Relaxed structures from a DFT study of these cases:
- an O vacancy with added SH near the interface of amorphous SiO2 on amorphous InGaZnO4 (model 2)
- an O vacancy near the interface of amorphous SiO2 on amorphous InGaZnO4 (model 2)

They can include metastable forms and reference structures, such as a clean host or a free molecule. Learned potentials proposed many of the starting structures, and made any amorphous part.

A periodic cell (Ga20HIn20O149SSi35Zn20, charge +1), relaxed in r2SCAN:
246
Lattice="11 0 0 0 11 0 0 0 26.7144" pbc="T T T"
O 4.757 3.182 0
In 10.99 9.027 0.042
In 8.44 5.849 0.133
O 3.502 9.047 0.132
Zn 9.031 1.158 0.234
O 7.004 1.494 0.192
Zn 10.735 3.512 0.603
O 7.231 4.007 0.591
O 6.697 6.942 0.748
O 6.784 9.511 0.907
Zn 5.895 0.207 0.973
O 9.743 10.532 0.986
Ga 2.534 10.51 1.088
Zn 2.662 7.561 1.239
O 9.711 7.776 1.254
Zn 2.355 2.537 1.718
O 3.952 6.239 1.716
O 4.224 0.037 1.773
O 9.561 2.412 1.807
O 1.435 9.168 1.816
O 1.033 4.072 2.003
O 9.098 5.33 2.117
O 1.623 0.835 2.152
In 8.478 9.215 2.242
Zn 10.568 0.704 2.433
Zn 10.708 6.568 2.352
In 7.896 3.435 2.583
In 5.721 6.656 2.593
O 3.492 3.3 3.014
O 1.478 6.831 2.954
In 2.819 5.234 3.186
O 6.604 1.986 3.345
Ga 4.559 10.233 3.426
O 7.466 7.631 3.458
O 8.937 10.784 3.53
Ga 1.632 8.585 3.639
O 6.749 5.07 3.652
O 3.532 8.733 3.725
In 0.047 3.582 3.754
Ga 8.496 5.986 3.842
O 6.353 10.157 3.757
Zn 4.822 2.369 3.997
Zn 1.923 0.819 4.242
O 0.162 1.62 4.245
Ga 7.361 0.638 4.395
O 9.149 4.077 4.393
O 10.054 6.768 4.436
O 3.863 0.597 4.463
O 4.418 6.234 4.467
O 0.917 9.995 4.635
Zn 10.095 0.084 5.131
O 1.524 4.635 5.061
Zn 6.879 8.662 5.112
Ga 5.742 5.14 5.328
Ga 3.701 7.681 5.498
O 8.63 1.333 5.604
O 4.595 3.614 5.602
O 1.787 7.754 5.568
O 5.022 8.969 5.981
Ga 2.767 3.596 6.072
In 0.243 6.328 6.1
O 8.301 9.548 6.104
O 6.175 0.92 6.189
O 2.365 1.78 6.234
O 6.643 6.747 6.169
In 9.015 3.243 6.363
O 7.055 4.251 6.406
In 4.304 0.008 6.456
Ga 1.081 9.469 6.478
O 10.98 10.971 6.937
Zn 6.113 2.675 7.12
O 9.534 5.33 7.105
O 3.943 6.684 7.15
Zn 7.872 0.39 7.24
O 2.69 9.838 7.264
Ga 0.886 1.507 7.355
O 10.866 3.026 7.353
Ga 7.722 5.804 7.36
Zn 5.564 7.745 7.52
O 10.885 8.321 7.496
Ga 9.082 8.842 7.564
O 2.738 4.082 7.837
O 8.034 2.274 8.059
O 1.014 6.116 8.249
Ga 2.885 5.873 8.381
O 8.272 7.416 8.429
O 4.392 0.551 8.511
Zn 10.884 4.53 8.574
Zn 3.374 2.475 8.791
O 5.351 3.059 8.834
O 8.435 10.161 8.758
O 1.663 1.519 9.034
O 7.049 5.367 9.101
O 5.444 8.747 9.079
In 3.519 9.656 9.165
Ga 0.634 7.808 9.309
Ga 8.542 2.69 9.75
O 2.577 7.727 9.674
Ga 5.559 4.573 9.849
Ga 8.688 6.19 9.888
O 9.439 4.401 10.025
O 3.805 5.44 10.013
O 0.582 9.594 10.05
Zn 9.934 10.632 9.962
In 5.331 1.171 10.247
O 9.948 1.576 10.213
In 7.166 8.985 10.193
O 10.346 7.071 10.43
Ga 0.696 2.102 10.454
O 3.838 2.658 10.816
O 7.234 1.995 10.869
O 1.022 3.893 10.922
O 3.576 10.621 11.036
Ga 3.542 7.101 11.246
O 7.845 7.175 11.227
O 6.189 10.512 11.345
Ga 2.834 4.186 11.377
O 8.833 9.838 11.468
O 5.744 4.678 11.686
O 5.22 7.686 11.848
In 1.627 10.202 11.783
O 1.056 1.184 11.959
Zn 10.406 4.514 11.988
In 7.737 0.573 12.347
In 9.581 8.049 12.301
O 2.695 5.838 12.372
O 2.746 8.478 12.434
Zn 5.151 3.058 12.496
In 4.642 9.593 12.607
In 6.614 6.274 12.749
O 10.795 6.299 13.038
O 3.26 3.428 13.111
S 8.359 4.254 13.194
Zn 1.5 7.269 13.336
O 0.27 9.085 13.339
O 6.048 1.68 13.376
In 1.628 2.033 13.76
O 10.812 3.091 13.858
H 10.45 6.083 13.92
O 8.191 7.382 13.859
O 2.035 10.929 13.977
O 8.339 10.993 14.158
O 5.315 10.387 14.338
In 3.263 5.055 14.401
O 5.165 6.191 14.424
Si 0.875 9.997 14.601
Si 5.491 0.927 14.721
Si 9.637 3.635 14.823
O 4.04 1.593 15.118
O 2.067 6.579 15.179
O 10.754 10.968 15.216
O 2.094 3.329 15.393
Si 8.138 7.738 15.447
Si 9.193 10.546 15.416
O 3.981 8.28 15.599
O 8.751 2.629 15.726
Si 5.23 7.259 15.683
O 6.587 8.099 15.74
O 9.168 8.946 15.682
O 1.427 9.021 15.754
O 10.212 4.78 15.861
O 6.41 1.335 15.999
Si 3.358 2.651 16.122
Si 2.49 7.872 16.105
O 4.375 3.956 16.249
O 8.512 6.558 16.483
Si 7.862 1.62 16.649
O 8.671 0.238 16.775
O 5.018 6.374 17.017
Si 9.587 5.556 17.168
O 2.911 1.939 17.457
Si 4.928 4.855 17.513
O 2.515 7.641 17.681
O 6.363 4.364 17.944
O 7.707 2.187 18.149
O 10.629 6.37 18.11
O 8.906 4.519 18.191
O 0.64 0.805 18.367
Si 1.919 1.785 18.709
Si 7.621 3.697 18.696
O 3.845 4.689 18.679
O 1.353 3.208 19.212
Si 2.617 7.934 19.268
O 9.864 9.765 19.278
Si 10.819 0.061 19.569
O 3.076 9.443 19.598
Si 10.888 6.608 19.717
O 2.892 1.101 19.803
O 1.176 7.564 19.877
O 3.699 6.969 19.955
Si 3.858 5.385 20.156
O 7.445 3.76 20.288
O 9.89 1.147 20.354
O 0.129 5.171 20.45
O 9.696 7.437 20.453
Si 2.582 10.685 20.52
Si 1.241 3.999 20.626
Si 9.282 8.996 20.629
O 0.981 10.575 20.602
O 5.29 5.188 20.806
O 2.657 4.708 20.984
O 7.69 9.056 20.984
Si 6.51 4.384 21.462
Si 9.374 0.606 21.804
O 0.963 2.877 21.761
O 9.826 9.999 21.844
O 7.753 0.552 21.898
O 3.211 10.752 21.978
Si 7.211 10.03 22.225
O 5.857 3.17 22.3
O 7.317 5.435 22.344
O 5.616 9.907 22.302
O 10.027 1.537 22.944
Si 4.394 10.648 23.051
Si 0.457 2.277 23.172
O 9.624 5.008 23.422
O 8.786 7.42 23.373
O 4.95 1.063 23.594
Si 8.261 5.889 23.568
Si 5.327 2.62 23.7
O 7.818 9.752 23.711
O 1.376 1.225 24.021
O 3.957 3.358 24.223
O 0.479 3.489 24.226
O 0.95 6.008 24.291
O 3.8 9.846 24.308
Si 8.851 8.689 24.38
Si 10.784 4.901 24.513
O 6.486 2.903 24.809
O 3.242 7.298 24.834
O 10.297 9.185 24.824
O 7.586 5.666 24.988
Si 2.056 6.358 25.417
O 5.576 8.373 25.442
Si 3.982 8.646 25.36
Si 1.199 1.263 25.647
Si 3.459 3.515 25.75
O 8.149 8.228 25.798
O 2.73 4.939 25.959
O 10.247 4.917 26.064
O 10.782 1.833 26.194
O 2.382 2.341 26.267
O 1.517 10.8 26.254
Si 6.377 2.957 26.426
Si 6.722 8.283 26.545
O 1.298 7.15 26.608

A periodic cell (Ga20HIn20O149SSi35Zn20, charge +3), relaxed in r2SCAN:
246
Lattice="11 0 0 0 11 0 0 0 26.7144" pbc="T T T"
O 4.738 3.185 0.011
In 8.368 5.743 0.04
In 0.011 9.052 0.079
Zn 9.014 1.19 0.214
O 6.987 1.46 0.2
O 3.543 9.036 0.193
Zn 10.739 3.528 0.583
O 7.223 3.955 0.559
O 6.717 6.892 0.755
Zn 5.878 0.141 0.919
O 6.81 9.474 0.905
Ga 2.566 10.522 1.107
O 9.743 10.593 1.054
Zn 2.657 7.576 1.257
O 9.759 7.897 1.363
Zn 2.341 2.545 1.688
O 3.937 6.229 1.687
O 4.237 0.063 1.8
O 9.559 2.434 1.805
O 1.447 9.199 1.832
O 1.028 4.081 2.001
O 9.088 5.36 2.068
O 1.63 0.842 2.209
Zn 10.708 6.564 2.323
In 8.446 9.232 2.3
Zn 10.546 0.745 2.468
In 7.885 3.444 2.57
In 5.712 6.639 2.575
O 1.488 6.856 2.914
O 3.446 3.274 3.033
In 2.808 5.23 3.162
O 6.605 2.027 3.398
O 7.452 7.634 3.46
Ga 4.582 10.244 3.45
O 8.975 10.855 3.537
O 6.754 5.07 3.634
Ga 1.613 8.606 3.648
O 3.527 8.752 3.701
O 6.395 10.185 3.748
In 0.04 3.605 3.756
Ga 8.495 5.995 3.809
Zn 4.804 2.373 4.001
O 0.122 1.615 4.217
Zn 1.924 0.863 4.302
Ga 7.328 0.683 4.448
O 9.134 4.068 4.377
O 4.426 6.23 4.412
O 10.072 6.737 4.408
O 3.875 0.595 4.503
O 0.885 10.023 4.64
O 1.518 4.66 5.037
Zn 6.896 8.65 5.12
Zn 10.057 10.998 5.178
Ga 5.737 5.139 5.312
Ga 3.708 7.694 5.428
O 1.781 7.78 5.526
O 4.584 3.615 5.602
O 8.654 1.304 5.66
O 5.039 8.986 5.932
O 8.399 9.526 6.01
Ga 2.752 3.621 6.05
In 0.236 6.336 6.105
O 6.637 6.742 6.149
O 6.204 0.946 6.208
O 2.271 1.819 6.158
In 9.002 3.27 6.368
O 7.036 4.242 6.402
In 4.354 0 6.498
Ga 1.098 9.466 6.477
O 10.973 10.97 6.931
O 3.93 6.676 7.032
O 9.533 5.328 7.101
Zn 6.09 2.707 7.201
O 2.699 9.882 7.247
Zn 7.858 0.418 7.303
Ga 7.724 5.813 7.345
Ga 0.854 1.521 7.36
O 10.835 3.034 7.368
Zn 5.521 7.726 7.485
O 10.892 8.311 7.46
Ga 9.08 8.832 7.534
O 2.763 4.085 7.818
O 7.969 2.303 8.087
O 1.035 6.094 8.21
Ga 2.923 5.902 8.329
O 8.269 7.415 8.394
O 4.403 0.632 8.545
Zn 10.916 4.519 8.622
O 8.396 10.148 8.707
Zn 3.353 2.514 8.807
O 5.356 3.073 8.946
O 1.661 1.508 9.016
O 5.424 8.803 8.985
O 7.127 5.308 9.081
In 3.514 9.715 9.163
Ga 0.646 7.8 9.268
O 2.564 7.77 9.584
Ga 8.554 2.704 9.772
O 4.026 5.665 9.828
Ga 5.591 4.655 9.883
Ga 8.718 6.175 9.859
Zn 9.885 10.621 9.934
O 0.525 9.582 9.993
O 9.955 1.554 10.088
O 9.46 4.382 10.079
In 7.091 8.974 10.174
In 5.209 1.27 10.431
O 10.376 7.039 10.393
Ga 0.691 2.046 10.468
O 3.663 2.676 10.769
O 0.999 3.842 10.918
O 7.288 2.074 11.013
O 3.514 10.657 11.038
Ga 3.619 7.08 11.109
O 7.871 7.187 11.16
O 6.117 10.554 11.291
O 8.783 9.801 11.412
Ga 2.75 3.992 11.622
O 5.811 4.737 11.719
O 5.252 7.822 11.741
In 1.571 10.13 11.724
O 0.9 1.084 11.983
Zn 10.459 4.454 12.04
In 9.629 8.033 12.243
O 2.9 5.752 12.281
O 2.746 8.381 12.314
In 7.675 0.376 12.401
Zn 6.719 3.276 12.573
In 4.517 9.631 12.642
In 6.593 6.474 12.693
O 10.867 6.26 13.019
O 2.878 3.349 13.345
Zn 1.616 7.13 13.271
O 0.294 9.018 13.27
O 6.13 1.693 13.406
S 8.387 4.578 13.354
In 1.427 1.833 13.848
O 10.731 3.154 13.776
O 8.16 7.609 13.768
O 2.199 10.721 13.837
H 10.579 6.08 13.929
O 8.596 0.134 14.127
O 5.485 10.384 14.24
In 3.524 5.023 14.319
O 5.294 6.243 14.391
Si 1.006 9.863 14.518
Si 5.576 0.914 14.745
Si 9.672 3.652 14.886
O 2.224 6.472 15.103
O 10.983 10.955 15.128
O 4.135 1.498 15.218
Si 8.207 7.844 15.382
Si 9.401 10.607 15.38
O 4.062 8.239 15.627
O 9.274 9.014 15.63
O 1.757 2.562 15.702
O 8.707 2.651 15.663
Si 5.334 7.243 15.717
O 1.475 8.868 15.677
O 6.665 8.118 15.806
O 6.54 1.185 16.019
O 10.288 4.71 15.956
Si 2.568 7.761 16.075
Si 3.25 2.413 16.203
O 4.024 3.946 16.187
O 8.662 6.595 16.274
Si 7.968 1.579 16.652
O 8.935 0.302 16.75
O 5.12 6.229 16.952
Si 9.551 5.576 17.153
Si 4.774 4.74 17.46
O 2.55 7.543 17.649
O 3.203 1.913 17.715
O 6.104 3.971 17.844
O 7.85 2.152 18.145
O 8.606 4.662 18.065
O 10.558 6.334 18.153
O 0.758 0.784 18.439
Si 7.491 3.646 18.619
O 3.735 4.777 18.662
Si 2.037 1.761 18.829
Si 2.606 7.932 19.227
O 1.424 3.191 19.262
O 9.871 9.776 19.306
O 3.023 9.465 19.499
Si 10.862 0.052 19.599
Si 10.875 6.597 19.742
O 1.165 7.555 19.825
O 2.896 1.086 20.026
O 3.695 7.03 19.981
Si 3.838 5.443 20.15
O 7.368 3.743 20.211
O 9.936 1.142 20.389
O 0.136 5.16 20.465
O 9.711 7.441 20.502
Si 2.565 10.602 20.571
Si 1.274 4.012 20.652
O 5.296 5.235 20.737
Si 9.299 9.002 20.658
O 0.968 10.502 20.66
O 2.671 4.757 21.02
O 7.705 9.059 21.02
Si 6.501 4.423 21.399
Si 9.402 0.607 21.834
O 0.993 2.907 21.804
O 9.827 9.994 21.894
O 7.78 0.554 21.959
O 3.178 10.473 22.034
O 7.382 5.473 22.224
O 5.846 3.266 22.308
Si 7.238 10.029 22.262
O 5.647 9.9 22.366
O 10.054 1.541 22.978
Si 4.39 10.62 23.062
Si 0.479 2.287 23.192
O 4.84 1.118 23.447
O 9.635 4.975 23.406
O 8.855 7.399 23.4
Si 8.28 5.873 23.492
Si 5.279 2.643 23.654
O 7.822 9.718 23.762
O 1.399 1.229 24.046
O 3.932 3.39 24.23
O 0.501 3.488 24.271
O 0.935 6.031 24.307
Si 8.871 8.666 24.404
O 3.889 9.928 24.433
Si 10.79 4.901 24.503
O 6.435 2.825 24.796
O 7.535 5.616 24.883
O 3.218 7.347 24.855
O 10.292 9.221 24.884
Si 2.043 6.385 25.426
Si 4.01 8.655 25.397
O 5.592 8.316 25.473
Si 1.203 1.272 25.66
Si 3.446 3.543 25.754
O 8.187 8.135 25.82
O 2.719 4.968 25.977
O 10.226 4.925 26.054
O 10.782 1.826 26.219
O 2.368 2.365 26.3
O 1.528 10.818 26.299
Si 6.341 2.908 26.404
O 1.285 7.171 26.63
Si 6.754 8.234 26.552

A periodic cell (Ga20HIn20O149SSi35Zn20, net moment 1 μB), relaxed in r2SCAN:
246
Lattice="11 0 0 0 11 0 0 0 26.7144" pbc="T T T"
O 4.754 3.168 0.017
In 0.003 9.021 0.034
O 3.499 9.048 0.1
Zn 9.033 1.155 0.239
O 7.017 1.506 0.213
In 8.469 5.886 0.163
Zn 10.738 3.509 0.607
O 7.22 4.031 0.608
O 6.682 6.962 0.73
O 6.788 9.535 0.902
Zn 5.923 0.243 1.05
O 9.752 10.522 0.973
Ga 2.543 10.502 1.081
Zn 2.672 7.558 1.225
O 9.71 7.756 1.226
Zn 2.352 2.518 1.738
O 3.954 6.225 1.679
O 4.223 0.029 1.774
O 9.558 2.411 1.794
O 1.439 9.156 1.792
O 1.038 4.054 2.003
O 1.622 0.816 2.143
O 9.112 5.326 2.119
In 8.482 9.213 2.229
Zn 10.571 0.703 2.427
Zn 10.708 6.575 2.365
In 7.899 3.436 2.584
In 5.715 6.654 2.578
O 1.488 6.828 2.933
O 3.518 3.294 2.991
In 2.822 5.221 3.154
O 6.599 1.967 3.298
O 7.473 7.635 3.426
Ga 4.559 10.228 3.434
O 8.933 10.8 3.502
O 6.751 5.07 3.639
Ga 1.646 8.58 3.621
O 3.548 8.713 3.673
O 6.36 10.168 3.739
In 0.045 3.585 3.767
Ga 8.493 5.992 3.839
Zn 4.831 2.357 3.997
Zn 1.923 0.817 4.246
O 0.154 1.615 4.219
Ga 7.362 0.65 4.386
O 9.139 4.091 4.389
O 4.418 6.225 4.429
O 10.059 6.786 4.412
O 3.869 0.593 4.466
O 0.927 9.999 4.597
O 1.54 4.641 5.026
Zn 10.07 0.084 5.108
Zn 6.888 8.669 5.09
Ga 5.733 5.136 5.313
Ga 3.719 7.676 5.462
O 1.811 7.771 5.538
O 8.626 1.369 5.584
O 4.604 3.602 5.581
O 5.017 8.985 5.939
Ga 2.771 3.587 6.028
In 0.264 6.329 6.069
O 6.645 6.777 6.097
O 8.309 9.594 6.054
O 6.177 0.966 6.185
O 2.33 1.784 6.191
In 8.996 3.275 6.37
O 7.031 4.271 6.426
Ga 1.101 9.484 6.437
In 4.33 0.022 6.47
O 10.953 10.958 6.891
O 9.526 5.366 7.082
O 3.985 6.662 7.099
Zn 7.862 0.437 7.226
Zn 6.115 2.695 7.203
Ga 0.842 1.505 7.312
O 10.878 3.061 7.289
Ga 7.725 5.865 7.297
O 2.688 9.886 7.25
O 10.898 8.336 7.45
Zn 5.559 7.767 7.497
Ga 9.108 8.911 7.516
O 2.826 4.054 7.795
O 8.048 2.292 8.085
O 1.072 6.107 8.156
Ga 2.935 5.843 8.333
O 8.245 7.511 8.362
O 4.425 0.643 8.525
Zn 10.915 4.536 8.55
Zn 3.331 2.405 8.699
O 8.448 10.221 8.722
O 1.612 1.42 8.975
O 5.508 3.071 8.991
O 6.981 5.529 9.034
O 5.417 8.853 8.999
Ga 0.636 7.826 9.221
In 3.494 9.771 9.169
O 2.549 7.785 9.596
Ga 8.597 2.716 9.768
Ga 8.61 6.254 9.805
Ga 5.599 4.66 9.871
Zn 9.931 10.688 9.935
O 9.376 4.468 9.976
O 3.881 5.496 9.984
O 10.011 1.609 10.135
In 7.133 9.087 10.101
O 0.486 9.549 10.092
O 10.355 6.95 10.256
In 5.255 1.361 10.389
Ga 0.763 2.138 10.419
O 3.6 2.621 10.636
O 1.077 4 10.59
O 3.433 10.699 11.044
O 7.387 2.101 11.081
Ga 3.393 7.199 11.19
O 7.837 7.262 11.2
Ga 2.875 4.175 11.284
O 6.122 10.611 11.299
Zn 10.849 5.269 11.419
O 8.803 9.839 11.456
O 5.977 4.756 11.719
O 5.085 7.841 11.707
In 1.48 10.255 11.826
O 1.007 1.274 11.98
O 2.625 5.875 12.238
In 9.556 8.079 12.346
In 7.713 0.393 12.446
O 2.631 8.525 12.441
Zn 6.875 3.331 12.602
In 6.421 6.574 12.642
In 4.492 9.696 12.554
O 10.744 6.478 12.88
O 3.023 3.481 13.002
S 8.969 4.15 13.351
Zn 1.351 7.342 13.375
O 0.169 9.211 13.419
O 6.229 1.751 13.454
In 1.805 2.034 13.78
H 8.727 5.425 13.756
O 8.07 7.24 13.92
O 1.955 10.959 14.044
In 3.207 5.129 14.221
O 5.316 10.442 14.226
O 5.115 6.212 14.337
O 8.332 10.819 14.27
O 10.967 2.399 14.583
Si 5.487 0.967 14.681
Si 0.81 10.038 14.71
O 4.012 1.641 14.988
O 2.062 6.646 15.124
Si 9.876 3.302 15.225
O 2.462 3.681 15.525
Si 8.11 7.536 15.54
O 10.667 10.813 15.511
Si 9.106 10.415 15.597
Si 5.158 7.12 15.718
O 4.019 8.258 15.698
O 9.034 8.804 15.846
O 1.476 9.056 15.794
O 8.581 2.606 15.889
O 6.574 7.808 15.966
O 6.305 1.185 16.058
Si 2.489 7.869 16.118
Si 3.509 2.66 16.164
O 10.425 4.5 16.164
O 8.627 6.287 16.426
O 4.84 3.446 16.637
Si 7.7 1.549 16.771
O 8.531 0.176 16.916
O 4.734 6.078 16.87
O 2.706 1.808 17.248
Si 9.675 5.403 17.295
Si 5.016 4.695 17.634
O 2.452 7.61 17.699
O 7.44 2.232 18.213
O 6.512 4.725 18.177
O 10.614 6.347 18.21
O 9.009 4.373 18.345
O 0.559 0.763 18.359
Si 1.869 1.723 18.608
Si 7.615 3.726 18.809
O 3.93 4.506 18.798
O 1.369 3.152 19.186
Si 2.615 7.866 19.283
O 9.871 9.697 19.324
Si 10.802 0.017 19.586
O 2.901 1.026 19.646
O 3.088 9.365 19.648
Si 10.903 6.555 19.81
O 3.717 6.877 19.902
O 1.204 7.492 19.963
Si 3.867 5.308 20.21
O 9.863 1.102 20.36
O 7.45 3.72 20.403
O 0.126 5.093 20.493
Si 2.599 10.671 20.477
Si 1.247 3.919 20.616
O 9.724 7.393 20.558
O 0.997 10.569 20.601
Si 9.294 8.951 20.687
O 5.263 5.173 20.949
O 2.637 4.657 21.013
O 7.698 9.017 21.017
Si 6.496 4.351 21.551
O 0.974 2.778 21.733
Si 9.36 0.581 21.82
O 7.739 0.525 21.898
O 9.832 9.981 21.88
O 3.253 10.848 21.921
Si 7.199 10.007 22.236
O 5.852 3.104 22.343
O 5.605 9.884 22.296
O 7.297 5.411 22.424
O 10.011 1.522 22.952
Si 4.383 10.636 23.036
Si 0.456 2.241 23.165
O 9.636 5.018 23.427
O 8.777 7.422 23.387
Si 8.274 5.888 23.606
O 4.963 1.008 23.666
Si 5.325 2.574 23.748
O 7.809 9.753 23.722
O 1.369 1.195 24.022
O 3.95 3.316 24.242
O 0.49 3.477 24.185
O 3.736 9.782 24.231
O 0.975 5.989 24.279
Si 8.85 8.695 24.389
Si 10.803 4.888 24.508
O 6.487 2.9 24.837
O 3.28 7.252 24.841
O 10.301 9.184 24.817
O 7.618 5.67 25.032
Si 3.98 8.634 25.335
Si 2.071 6.335 25.416
O 5.584 8.419 25.417
Si 1.192 1.247 25.649
Si 3.455 3.489 25.77
O 8.148 8.249 25.805
O 2.724 4.912 25.966
O 10.27 4.906 26.056
O 10.778 1.829 26.179
O 1.511 10.784 26.25
O 2.378 2.315 26.27
Si 6.38 2.966 26.455
Si 6.714 8.31 26.541
O 1.309 7.144 26.588

A periodic cell (Ga20HIn20O149SSi35Zn20, net moment 1 μB), relaxed in r2SCAN:
246
Lattice="11 0 0 0 11 0 0 0 26.7144" pbc="T T T"
In 8.424 5.816 0.115
In 10.988 9.021 0.053
Zn 9.015 1.146 0.226
O 6.983 1.464 0.158
O 3.517 9.037 0.157
O 7.232 3.977 0.548
Zn 10.722 3.5 0.609
O 6.711 6.925 0.743
O 6.792 9.502 0.898
Zn 5.901 0.197 1.014
O 9.737 10.527 0.975
Ga 2.532 10.512 1.097
Zn 2.654 7.556 1.25
O 9.71 7.772 1.257
Zn 2.337 2.537 1.737
O 3.95 6.228 1.687
O 4.214 0.046 1.781
O 9.527 2.397 1.774
O 1.418 9.172 1.804
O 1.01 4.064 2.009
O 1.606 0.834 2.147
O 9.076 5.318 2.104
In 8.482 9.211 2.25
Zn 10.55 0.716 2.434
Zn 10.694 6.552 2.356
In 7.885 3.435 2.575
In 5.711 6.654 2.586
O 1.476 6.832 2.933
O 3.513 3.313 2.979
In 2.823 5.236 3.18
O 6.588 1.982 3.317
O 7.458 7.634 3.449
Ga 4.544 10.247 3.445
O 8.925 10.806 3.515
O 6.737 5.064 3.648
Ga 1.604 8.589 3.63
O 3.511 8.742 3.686
O 6.346 10.177 3.736
In 0.045 3.605 3.792
Ga 8.479 5.981 3.839
Zn 4.815 2.381 4.004
Zn 1.9 0.823 4.25
O 0.14 1.63 4.234
Ga 7.35 0.655 4.389
O 9.124 4.073 4.393
O 4.424 6.249 4.427
O 10.051 6.752 4.417
O 3.844 0.618 4.465
O 0.893 10.01 4.614
Zn 10.069 0.088 5.132
O 1.533 4.645 5.058
Zn 6.865 8.673 5.099
Ga 5.724 5.145 5.331
Ga 3.694 7.708 5.442
O 1.774 7.777 5.535
O 8.608 1.343 5.612
O 4.575 3.623 5.597
O 5.004 9.007 5.939
Ga 2.756 3.596 6.08
In 0.238 6.334 6.1
O 8.301 9.558 6.066
O 6.151 0.964 6.2
O 2.335 1.784 6.242
O 6.639 6.753 6.153
In 8.989 3.251 6.38
O 7.021 4.251 6.431
In 4.281 0.068 6.478
Ga 1.074 9.477 6.458
O 10.954 10.962 6.931
O 9.528 5.326 7.121
O 3.935 6.687 7.05
Zn 7.826 0.398 7.237
Zn 6.095 2.691 7.224
O 2.674 9.882 7.245
Ga 0.858 1.494 7.37
O 10.851 3.024 7.359
Ga 7.715 5.818 7.355
Zn 5.525 7.762 7.476
O 10.878 8.31 7.461
Ga 9.075 8.854 7.532
O 2.763 4.089 7.843
O 8.007 2.277 8.093
O 1.038 6.104 8.23
Ga 2.928 5.896 8.335
O 8.273 7.432 8.408
O 4.388 0.63 8.552
Zn 10.908 4.522 8.588
O 8.405 10.17 8.723
Zn 3.32 2.498 8.821
O 5.385 3.066 8.979
O 5.418 8.779 9.024
O 1.619 1.47 9.051
O 7.125 5.333 9.107
In 3.52 9.726 9.147
Ga 0.647 7.802 9.263
O 2.565 7.788 9.607
Ga 8.553 2.712 9.764
O 4.025 5.669 9.848
Ga 5.587 4.649 9.886
Ga 8.721 6.194 9.855
Zn 9.909 10.646 9.905
O 0.516 9.572 10.024
O 9.461 4.397 10.09
O 9.932 1.567 10.183
In 7.122 9.013 10.151
In 5.218 1.304 10.402
O 10.389 7.034 10.413
Ga 0.684 2.051 10.495
O 3.631 2.658 10.8
O 7.304 2.112 11.045
O 0.992 3.841 10.969
O 3.528 10.664 11.042
Ga 3.622 7.102 11.103
O 7.887 7.213 11.176
O 6.153 10.586 11.309
O 8.823 9.83 11.43
Ga 2.758 3.996 11.627
O 5.797 4.755 11.744
In 1.594 10.141 11.726
O 5.251 7.82 11.772
O 0.897 1.078 12.013
Zn 10.43 4.492 11.997
In 9.649 8.055 12.229
O 2.896 5.775 12.286
O 2.76 8.405 12.342
In 7.752 0.424 12.375
Zn 6.692 3.284 12.575
In 4.565 9.662 12.607
In 6.606 6.492 12.686
O 10.867 6.257 13.026
Zn 1.604 7.154 13.251
O 0.313 9.003 13.327
O 2.868 3.393 13.38
S 8.383 4.582 13.381
O 6.211 1.696 13.475
In 1.441 1.863 13.847
O 10.701 3.107 13.811
O 8.187 7.617 13.796
H 10.575 6.074 13.932
O 2.194 10.757 13.88
O 8.528 0.05 14.177
In 3.543 5.08 14.285
O 5.431 10.385 14.286
O 5.32 6.272 14.425
Si 1.014 9.884 14.546
Si 5.594 0.908 14.766
Si 9.644 3.633 14.892
O 2.227 6.512 15.111
O 4.166 1.551 15.217
O 10.96 10.95 15.154
Si 8.222 7.841 15.402
Si 9.39 10.584 15.412
O 1.755 2.541 15.736
O 8.661 2.652 15.688
Si 5.356 7.262 15.747
O 4.084 8.254 15.695
O 1.504 8.923 15.737
O 9.289 8.995 15.716
O 6.688 8.136 15.847
O 10.273 4.672 15.985
O 6.521 1.142 16.087
Si 2.576 7.784 16.086
Si 3.261 2.447 16.191
O 4.018 3.99 16.193
O 8.651 6.576 16.296
Si 7.954 1.565 16.677
O 8.942 0.304 16.784
O 5.166 6.245 16.992
Si 9.546 5.557 17.16
Si 4.782 4.755 17.461
O 3.25 1.952 17.715
O 2.548 7.521 17.663
O 6.098 3.963 17.86
O 8.604 4.666 18.103
O 7.848 2.149 18.174
O 10.567 6.318 18.151
O 0.791 0.795 18.412
Si 7.484 3.643 18.637
O 3.748 4.797 18.674
Si 2.066 1.78 18.801
Si 2.609 7.931 19.227
O 1.439 3.201 19.25
O 9.905 9.776 19.27
O 3.031 9.466 19.483
Si 10.886 0.061 19.564
Si 10.882 6.593 19.734
O 1.168 7.556 19.832
O 2.918 1.096 19.999
O 3.695 7.041 20.005
O 7.36 3.748 20.23
Si 3.847 5.451 20.162
O 9.953 1.152 20.341
O 0.145 5.159 20.462
O 9.713 7.448 20.475
Si 2.584 10.616 20.549
Si 1.283 4.008 20.649
Si 9.312 9.014 20.623
O 0.987 10.518 20.634
O 5.301 5.249 20.759
O 2.676 4.759 21.022
O 7.717 9.079 20.966
Si 6.489 4.409 21.428
Si 9.408 0.621 21.786
O 1.002 2.891 21.782
O 9.841 10.012 21.844
O 7.785 0.569 21.879
O 3.205 10.495 22.002
Si 7.254 10.045 22.221
O 5.806 3.229 22.28
O 7.353 5.429 22.293
O 5.663 9.903 22.32
O 10.047 1.556 22.931
Si 4.409 10.607 23.05
Si 0.478 2.286 23.182
O 9.64 5.012 23.409
O 8.78 7.42 23.357
O 4.876 1.092 23.46
Si 8.27 5.883 23.542
Si 5.281 2.631 23.663
O 7.86 9.769 23.706
O 1.388 1.224 24.022
O 3.924 3.364 24.213
O 0.492 3.495 24.234
O 0.951 6.017 24.285
Si 8.867 8.679 24.377
O 3.876 9.891 24.38
Si 10.791 4.906 24.512
O 6.449 2.858 24.772
O 3.23 7.329 24.82
O 10.318 9.154 24.82
O 7.582 5.646 24.952
Si 2.056 6.374 25.411
O 5.583 8.325 25.449
Si 3.999 8.646 25.388
Si 1.202 1.261 25.652
Si 3.446 3.523 25.748
O 8.154 8.214 25.784
O 2.734 4.956 25.947
O 10.245 4.913 26.058
O 10.777 1.823 26.178
O 1.533 10.799 26.248
O 2.369 2.353 26.266
Si 6.364 2.929 26.395
Si 6.736 8.268 26.548
O 1.297 7.156 26.601
O 4.752 3.182 26.692
